Relaxed structures from a DFT study of SiHI adsorbed on Si-terminated NiSi2(111)

They can include metastable forms and reference structures, such as a clean host or a free molecule. Learned potentials proposed many of the starting structures, and made any amorphous part.

A slab (HINi36Si73), relaxed in rev-vdW-DF2 with the first 54 atoms held:
111
Lattice="11.5344 0 0 -5.7672 9.9891 0 0 0 27.5" pbc="T T F"
Si 0 2.22 6
Si 3.845 2.22 6
Si 7.69 2.22 6
Si -1.922 5.55 6
Si 1.922 5.55 6
Si 5.767 5.55 6
Si -3.845 8.879 6
Si 0 8.879 6
Si 3.845 8.879 6
Ni 1.922 1.11 6.785
Ni 5.767 1.11 6.785
Ni 9.612 1.11 6.785
Ni 0 4.44 6.785
Ni 3.845 4.44 6.785
Ni 7.69 4.44 6.785
Ni -1.922 7.769 6.785
Ni 1.922 7.769 6.785
Ni 5.767 7.769 6.785
Si 0 0 7.57
Si 3.845 0 7.57
Si 7.69 0 7.57
Si -1.922 3.33 7.57
Si 1.922 3.33 7.57
Si 5.767 3.33 7.57
Si -3.845 6.659 7.57
Si 0 6.659 7.57
Si 3.845 6.659 7.57
Si 1.922 1.11 9.139
Si 5.767 1.11 9.139
Si 9.612 1.11 9.139
Si 0 4.44 9.139
Si 3.845 4.44 9.139
Si 7.69 4.44 9.139
Si -1.922 7.769 9.139
Si 1.922 7.769 9.139
Si 5.767 7.769 9.139
Ni 0 0 9.924
Ni 3.845 0 9.924
Ni 7.69 0 9.924
Ni -1.922 3.33 9.924
Ni 1.922 3.33 9.924
Ni 5.767 3.33 9.924
Ni -3.845 6.659 9.924
Ni 0 6.659 9.924
Ni 3.845 6.659 9.924
Si 0 2.22 10.709
Si 3.845 2.22 10.709
Si 7.69 2.22 10.709
Si -1.922 5.55 10.709
Si 1.922 5.55 10.709
Si 5.767 5.55 10.709
Si -3.845 8.879 10.709
Si 0 8.879 10.709
Si 3.845 8.879 10.709
Si -1.895 3.311 12.277
Si 1.955 3.31 12.272
Si 5.803 3.309 12.268
Si -3.812 6.638 12.273
Si 0.029 6.643 12.277
Si 3.878 6.641 12.272
Si -5.734 9.97 12.272
Si -1.888 9.971 12.273
Si 1.952 9.974 12.276
Ni 0.032 2.197 13.06
Ni 3.886 2.203 13.053
Ni 7.722 2.201 13.076
Ni -1.894 5.528 13.075
Ni 1.957 5.53 13.053
Ni 5.803 5.522 13.053
Ni -3.81 8.859 13.06
Ni 0.033 8.865 13.075
Ni 3.88 8.862 13.059
Si 1.964 1.092 13.841
Si 0.04 4.414 13.849
Si -1.885 7.747 13.84
Si 1.965 7.747 13.849
Si 5.803 7.743 13.841
Si 5.804 1.091 13.869
Si 9.65 1.088 13.862
Si 3.882 4.418 13.852
Si 7.724 4.416 13.869
Si 0.066 2.174 15.441
Si 3.909 2.221 15.428
Si 1.979 5.517 15.427
Si 5.798 5.494 15.428
Si -3.79 8.847 15.431
Si 3.918 8.845 15.441
Si 7.748 2.186 15.461
Si -1.889 5.511 15.465
Si 0.05 8.87 15.464
Ni 2.004 1.076 16.134
Ni -1.86 7.734 16.147
Ni 5.837 7.715 16.134
Ni 5.825 1.091 16.183
Ni 9.68 1.07 16.166
Ni 0.052 4.397 16.15
Ni 3.88 4.42 16.168
Ni 7.734 4.399 16.182
Ni 1.985 7.746 16.15
Si -1.865 3.29 16.904
Si 1.974 3.28 16.883
Si 5.805 3.308 16.915
Si 0.101 6.6 16.878
Si 3.914 6.64 16.883
Si -5.692 9.945 16.914
Si 1.986 9.958 16.904
Si 3.927 0.007 16.971
Si 7.726 6.585 16.973
Si -2.487 8.1 18.38
H -3.642 8.768 19.064
I -0.969 7.231 20.14

A slab (HINi36Si73), relaxed in rev-vdW-DF2 with the first 54 atoms held:
111
Lattice="11.5344 0 0 -5.7672 9.9891 0 0 0 27.5" pbc="T T F"
Si 0 2.22 6
Si 3.845 2.22 6
Si 7.69 2.22 6
Si -1.922 5.55 6
Si 1.922 5.55 6
Si 5.767 5.55 6
Si -3.845 8.879 6
Si 0 8.879 6
Si 3.845 8.879 6
Ni 1.922 1.11 6.785
Ni 5.767 1.11 6.785
Ni 9.612 1.11 6.785
Ni 0 4.44 6.785
Ni 3.845 4.44 6.785
Ni 7.69 4.44 6.785
Ni -1.922 7.769 6.785
Ni 1.922 7.769 6.785
Ni 5.767 7.769 6.785
Si 0 0 7.57
Si 3.845 0 7.57
Si 7.69 0 7.57
Si -1.922 3.33 7.57
Si 1.922 3.33 7.57
Si 5.767 3.33 7.57
Si -3.845 6.659 7.57
Si 0 6.659 7.57
Si 3.845 6.659 7.57
Si 1.922 1.11 9.139
Si 5.767 1.11 9.139
Si 9.612 1.11 9.139
Si 0 4.44 9.139
Si 3.845 4.44 9.139
Si 7.69 4.44 9.139
Si -1.922 7.769 9.139
Si 1.922 7.769 9.139
Si 5.767 7.769 9.139
Ni 0 0 9.924
Ni 3.845 0 9.924
Ni 7.69 0 9.924
Ni -1.922 3.33 9.924
Ni 1.922 3.33 9.924
Ni 5.767 3.33 9.924
Ni -3.845 6.659 9.924
Ni 0 6.659 9.924
Ni 3.845 6.659 9.924
Si 0 2.22 10.709
Si 3.845 2.22 10.709
Si 7.69 2.22 10.709
Si -1.922 5.55 10.709
Si 1.922 5.55 10.709
Si 5.767 5.55 10.709
Si -3.845 8.879 10.709
Si 0 8.879 10.709
Si 3.845 8.879 10.709
Si -1.894 3.323 12.274
Si 1.951 3.316 12.275
Si 5.801 3.312 12.282
Si -3.805 6.631 12.274
Si 0.041 6.646 12.267
Si 3.883 6.643 12.277
Si -5.739 9.968 12.278
Si -1.887 9.964 12.276
Si 1.96 9.974 12.278
Ni 0.021 2.213 13.043
Ni -3.805 8.841 13.043
Ni 3.878 2.199 13.057
Ni 7.727 2.208 13.069
Ni -1.868 5.541 13.08
Ni 1.958 5.534 13.052
Ni 5.808 5.528 13.068
Ni 0.039 8.858 13.053
Ni 3.877 8.858 13.063
Si 1.944 1.081 13.774
Si 5.805 1.09 13.844
Si 3.884 4.419 13.846
Si 9.652 1.09 13.864
Si 0.05 4.419 13.884
Si 7.738 4.427 13.858
Si 1.96 7.747 13.865
Si 5.808 7.749 13.864
Si -1.878 7.758 13.884
Si 0.031 2.208 15.43
Si 3.868 2.169 15.445
Si 1.988 5.543 15.436
Si -3.784 8.817 15.429
Si 0.082 8.843 15.438
Si 7.745 2.19 15.471
Si -1.842 5.534 15.469
Si 5.823 5.516 15.47
Si 3.899 8.847 15.45
Ni 1.911 1.04 16.024
Ni 5.807 1.077 16.132
Ni 3.892 4.392 16.133
Ni 7.769 4.421 16.145
Ni 9.661 1.08 16.175
Ni 0.088 4.413 16.204
Ni 1.993 7.745 16.177
Ni 5.821 7.731 16.174
Ni -1.848 7.763 16.206
Si -1.857 3.304 16.912
Si 5.822 3.296 16.92
Si -3.782 6.634 16.908
Si 0.07 6.636 16.91
Si 3.901 6.601 16.913
Si -5.716 9.956 16.899
Si 1.956 9.972 16.913
Si 3.883 0.018 16.998
Si 2.011 3.26 16.999
Si 2.449 1.353 18.356
H 1.401 0.748 19.26
I 5.903 3.352 19.431
